Relaxed point defects in Ga4AsP3 (P-43m)

Each is one defect in a periodic cell, named by the atoms that it adds and removes. Nearby atoms may have rearranged, and its site needn't be the most stable one. Unless it was free, the lattice is the bulk crystal's, which may come from another functional.

One P vacancy (As6Ga24P17, charge +3), relaxed in r2SCAN:
47
Lattice="-5.5045 -5.5045 5.5045 -5.5045 5.5045 5.5045 -5.5045 0 -11.0091" pbc="T T T"
Ga -7.236 1.094 -6.613
P -8.203 -2.718 -5.543
As -10.986 0.001 -5.508
As -5.443 0.005 -5.525
P -8.307 2.782 -5.481
Ga -9.273 -4.406 -4.406
Ga -6.841 -1.415 -4.096
Ga -9.644 1.406 -4.066
P -8.2 0.029 -2.8
P -2.752 0.003 -2.755
P -11.007 2.77 -2.756
Ga -6.848 -4.088 -1.419
Ga -4.085 -1.392 -1.403
Ga -12.371 1.405 -1.447
Ga -6.867 1.423 -1.384
Ga -9.589 4.074 -1.422
Ga -9.272 -1.117 -1.121
P -8.204 -2.79 0.023
As -11.03 0 -0.004
As -5.493 -0.007 -0.01
As -0.054 0.004 0.006
P -8.249 2.751 -0.013
Ga -9.595 -4.093 1.424
Ga -12.357 -1.455 1.406
Ga -6.878 -1.373 1.415
Ga -9.578 1.411 1.403
Ga -4.159 1.414 1.409
Ga -6.923 4.115 1.393
P -5.527 -2.763 2.741
P -8.258 -0.011 2.747
P -2.811 -0.037 2.722
P -10.974 2.753 2.747
P -5.539 2.751 2.744
P -10.985 -2.766 2.751
P -13.698 -0.035 2.771
Ga -6.913 -4.092 4.072
Ga -4.157 -1.453 4.088
Ga -9.636 -1.375 4.08
Ga -6.935 1.409 4.091
Ga -4.164 4.085 4.082
P -8.308 -2.791 5.472
As -11.019 -0.006 5.502
P -8.262 2.751 5.508
Ga -7.239 -1.119 6.616
Ga -9.646 1.424 6.879
Ga -6.917 4.075 6.915
P -8.312 0.03 8.291

One P vacancy (As6Ga24P17, charge +1), relaxed in r2SCAN:
47
Lattice="-5.5045 -5.5045 5.5045 -5.5045 5.5045 5.5045 -5.5045 0 -11.0091" pbc="T T T"
Ga -6.876 -1.375 -9.606
Ga -9.621 -1.481 -6.884
Ga -9.674 4.178 -6.808
Ga -7.185 1.139 -6.62
P -8.221 -2.752 -5.477
As -10.983 -0.002 -5.505
As -5.402 0.018 -5.532
P -8.31 2.783 -5.452
As -10.961 -5.326 -5.313
Ga -6.841 -1.388 -4.142
Ga -9.627 1.385 -4.032
Ga -9.577 -3.77 -3.763
P -8.22 -0.038 -2.789
P -5.514 2.743 -2.781
P -13.814 0.044 -2.686
P -2.736 0.008 -2.746
P -11.02 2.761 -2.731
Ga -9.566 -1.739 -1.741
Ga -9.543 4.095 -1.454
Ga -4.088 -1.419 -1.431
Ga -12.368 1.375 -1.356
Ga -6.899 1.38 -1.412
As -10.921 -0.183 -0.191
P -8.212 -2.773 -0.046
As -5.484 -0.004 -0.012
P -8.237 2.741 -0.02
Ga -9.598 1.316 1.298
Ga -9.551 -4.056 1.402
Ga -12.367 -1.361 1.363
Ga -6.906 -1.389 1.366
Ga -4.153 1.426 1.438
Ga -6.908 4.109 1.398
P -13.713 0.026 2.742
P -8.258 -0.02 2.732
P -10.966 2.708 2.695
P -5.541 -2.757 2.755
P -2.803 -0.027 2.75
P -5.521 2.794 2.803
Ga -6.882 -4.126 4.139
Ga -9.639 -1.403 4.065
Ga -12.343 1.373 4.106
Ga -6.937 1.401 4.095
P -8.303 -2.781 5.491
As -10.974 -0.014 5.516
P -8.241 2.769 5.516
Ga -7.207 -1.133 6.67
Ga -9.627 1.44 6.905

One P vacancy (As6Ga24P17, charge -1), relaxed in r2SCAN:
47
Lattice="-5.5045 -5.5045 5.5045 -5.5045 5.5045 5.5045 -5.5045 0 -11.0091" pbc="T T T"
Ga -6.925 -1.341 -9.559
Ga -7.05 1.778 -7.248
Ga -9.639 -1.404 -6.82
As -5.52 0.231 -5.753
P -8.169 -2.731 -5.516
P -8.345 2.768 -5.495
As -10.996 -5.275 -5.259
As -11.111 -0.211 -5.274
Ga -6.806 -1.271 -4.267
Ga -9.647 1.356 -4.104
Ga -9.462 -3.726 -3.758
Ga -12.54 -1.766 -3.695
P -8.196 -0.009 -2.83
P -2.752 0.008 -2.753
P -11.009 2.762 -2.751
P -13.823 -0.003 -2.678
Ga -9.477 -1.773 -1.808
Ga -4.096 -1.431 -1.433
Ga -12.373 1.358 -1.401
Ga -6.908 1.401 -1.443
Ga -9.589 4.163 -1.449
Ga -15.212 -1.27 -1.238
As -10.906 -0.209 -0.233
P -8.186 -2.782 -0.042
As -5.541 -0.025 -0.029
P -8.261 2.759 -0.035
Ga -9.586 -4.095 1.332
Ga -12.382 -1.405 1.313
Ga -9.601 1.299 1.284
Ga -6.908 -1.419 1.397
Ga -4.194 1.377 1.415
Ga -6.913 4.074 1.432
P -10.972 2.748 2.637
P -10.995 -2.758 2.716
P -13.67 0.007 2.721
P -5.523 -2.759 2.786
P -8.259 -0.02 2.752
P -2.844 0.012 2.783
P -5.541 2.75 2.867
Ga -9.607 -1.422 4.107
Ga -12.321 1.374 4.089
Ga -6.929 -4.094 4.173
Ga -6.911 1.299 4.22
P -8.327 -2.78 5.548
As -10.972 -0.025 5.532
P -8.252 2.761 5.536
Ga -9.606 1.403 6.946

One P vacancy (As6Ga24P17, charge -3), relaxed in r2SCAN:
47
Lattice="-5.5045 -5.5045 5.5045 -5.5045 5.5045 5.5045 -5.5045 0 -11.0091" pbc="T T T"
Ga -6.883 -1.328 -9.595
P -8.175 0.128 -8.231
Ga -6.695 1.973 -7.102
Ga -9.527 -1.327 -6.913
P -8.207 -2.743 -5.555
As -5.554 0.13 -5.602
P -8.304 2.767 -5.465
As -10.96 -5.374 -5.417
As -11.054 -0.131 -5.425
Ga -6.899 -1.334 -4.175
Ga -9.624 1.347 -4.107
Ga -9.817 -3.53 -3.914
Ga -12.195 -1.94 -3.916
P -13.672 -0.111 -2.787
P -2.751 -0.034 -2.758
P -11.006 2.75 -2.759
P -5.563 2.744 -2.777
P -8.342 -0.114 -2.73
Ga -9.824 -1.941 -1.594
Ga -6.913 -4.114 -1.393
Ga -4.105 -1.437 -1.4
Ga -6.972 1.348 -1.448
Ga -12.39 1.352 -1.412
Ga -9.628 4.177 -1.424
Ga -15.119 -1.33 -1.339
As -10.96 -0.123 -0.094
P -8.227 -2.78 0.041
As -5.524 -0.013 -0.009
P -8.28 2.757 -0.032
Ga -9.635 1.352 1.341
Ga -9.614 -4.129 1.387
Ga -6.884 -1.435 1.415
Ga -12.488 -1.32 1.399
Ga -4.091 1.389 1.382
Ga -6.898 4.069 1.389
P -8.256 -0.006 2.747
P -13.841 0.127 2.718
P -11.013 2.749 2.712
P -5.446 -2.76 2.764
P -5.496 2.749 2.781
Ga -6.898 -4.127 4.107
Ga -9.629 -1.436 4.078
Ga -6.874 1.352 4.154
P -8.284 -2.778 5.452
As -10.986 -0.011 5.5
P -8.231 2.755 5.526
Ga -9.539 1.347 6.943

One P vacancy (As6Ga24P17, charge -2, atomic moments summing to 0.6 μB), relaxed in r2SCAN:
47
Lattice="-5.5045 -5.5045 5.5045 -5.5045 5.5045 5.5045 -5.5045 0 -11.0091" pbc="T T T"
Ga -6.909 -1.334 -9.571
P -8.265 0.073 -8.221
Ga -6.877 1.866 -7.191
Ga -9.587 -1.367 -6.859
As -5.535 0.176 -5.678
P -8.186 -2.74 -5.533
P -8.324 2.764 -5.48
As -10.98 -5.325 -5.33
As -11.087 -0.17 -5.347
Ga -6.851 -1.304 -4.219
Ga -9.637 1.353 -4.105
Ga -9.616 -3.651 -3.815
Ga -12.398 -1.822 -3.792
P -8.267 -0.061 -2.78
P -2.749 -0.009 -2.753
P -5.525 2.74 -2.787
P -11.007 2.758 -2.754
P -13.758 -0.046 -2.724
Ga -9.642 -1.847 -1.716
Ga -4.097 -1.432 -1.413
Ga -12.377 1.359 -1.402
Ga -6.939 1.374 -1.444
Ga -9.604 4.167 -1.435
Ga -15.168 -1.301 -1.282
As -10.931 -0.169 -0.161
P -8.206 -2.781 -0.002
As -5.532 -0.019 -0.017
P -8.272 2.755 -0.032
Ga -9.623 1.327 1.317
Ga -9.598 -4.116 1.355
Ga -12.43 -1.368 1.354
Ga -6.9 -1.425 1.407
Ga -4.145 1.384 1.4
Ga -6.91 4.069 1.413
P -13.748 0.064 2.719
P -10.993 2.753 2.681
P -5.489 -2.757 2.782
P -8.261 -0.014 2.752
P -5.518 2.753 2.825
Ga -6.913 -4.108 4.149
Ga -9.623 -1.43 4.094
Ga -12.366 1.383 4.104
Ga -6.892 1.328 4.186
P -8.312 -2.777 5.501
As -10.982 -0.019 5.521
P -8.242 2.758 5.535
Ga -9.581 1.381 6.946

One P vacancy (As6Ga24P17, atomic moments summing to 0.5 μB), loosely relaxed in r2SCAN:
47
Lattice="-5.5045 -5.5045 5.5045 -5.5045 5.5045 5.5045 -5.5045 0 -11.0091" pbc="T T T"
Ga -6.898 -1.37 -9.591
Ga -7.037 1.491 -6.984
Ga -9.622 -1.434 -6.859
As -5.468 0.113 -5.637
P -8.195 -2.74 -5.504
P -8.31 2.78 -5.478
As -11.048 -0.103 -5.404
As -10.98 -5.316 -5.301
Ga -6.834 -1.333 -4.202
Ga -9.627 1.37 -4.09
Ga -9.528 -3.775 -3.788
P -8.213 -0.02 -2.814
P -2.744 -0.001 -2.756
P -5.498 2.74 -2.778
P -13.813 0.015 -2.68
P -11.008 2.754 -2.748
Ga -9.534 -1.74 -1.759
Ga -4.092 -1.43 -1.434
Ga -12.369 1.363 -1.381
Ga -6.905 1.388 -1.424
Ga -9.569 4.123 -1.446
Ga -15.181 -1.304 -1.273
As -10.916 -0.189 -0.201
P -8.203 -2.79 -0.047
As -5.513 -0.022 -0.024
P -8.252 2.746 -0.026
Ga -12.371 -1.384 1.345
Ga -9.596 1.305 1.296
Ga -9.571 -4.087 1.369
Ga -6.904 -1.413 1.378
Ga -4.165 1.391 1.414
Ga -6.906 4.082 1.414
P -13.696 0.011 2.737
P -8.251 -0.024 2.739
P -2.816 -0.016 2.748
P -10.97 2.727 2.663
P -5.522 -2.764 2.764
P -5.517 2.766 2.829
Ga -6.902 -4.12 4.143
Ga -9.613 -1.41 4.089
Ga -12.331 1.37 4.093
Ga -6.923 1.354 4.15
P -8.309 -2.796 5.507
As -10.975 -0.026 5.522
P -8.249 2.756 5.523
Ga -9.608 1.406 6.919
Ga -7.054 -1.483 7.009

One P vacancy (As6Ga24P17, charge +2, atomic moments summing to 0.4 μB), relaxed in r2SCAN:
47
Lattice="-5.5045 -5.5045 5.5045 -5.5045 5.5045 5.5045 -5.5045 0 -11.0091" pbc="T T T"
Ga -7.17 1.145 -6.658
As -11.038 -5.468 -5.467
P -8.216 -2.73 -5.519
As -10.979 0.006 -5.508
As -5.436 0.007 -5.513
P -8.292 2.779 -5.476
Ga -9.448 -4.189 -4.185
Ga -6.859 -1.403 -4.107
Ga -9.626 1.403 -4.063
Ga -12.412 4.091 -4.097
P -8.21 0.016 -2.789
P -2.749 0.004 -2.754
P -5.493 2.741 -2.756
P -11.012 2.764 -2.747
Ga -6.858 -4.102 -1.408
Ga -4.09 -1.399 -1.409
Ga -12.379 1.395 -1.406
Ga -6.882 1.405 -1.383
Ga -9.583 4.085 -1.423
Ga -9.439 -1.325 -1.335
P -8.212 -2.776 0.002
As -11.001 -0.037 -0.035
As -5.492 -0.008 -0.004
P -8.251 2.748 -0.011
Ga -9.58 -4.078 1.416
Ga -12.37 -1.418 1.4
Ga -6.89 -1.38 1.403
Ga -9.583 1.386 1.384
Ga -4.153 1.418 1.414
Ga -6.917 4.108 1.398
P -5.52 -2.761 2.75
P -8.258 -0.015 2.749
P -2.8 -0.025 2.727
P -10.981 2.743 2.737
P -13.714 -0.015 2.767
P -5.528 2.762 2.767
Ga -6.908 -4.101 4.089
Ga -9.629 -1.387 4.088
Ga -4.132 -1.448 4.104
Ga -6.934 1.403 4.099
Ga -4.148 4.109 4.121
P -8.292 -2.784 5.489
As -11.007 -0.009 5.509
P -8.257 2.755 5.51
Ga -7.164 -1.165 6.683
Ga -9.631 1.418 6.887
P -8.301 0.029 8.302
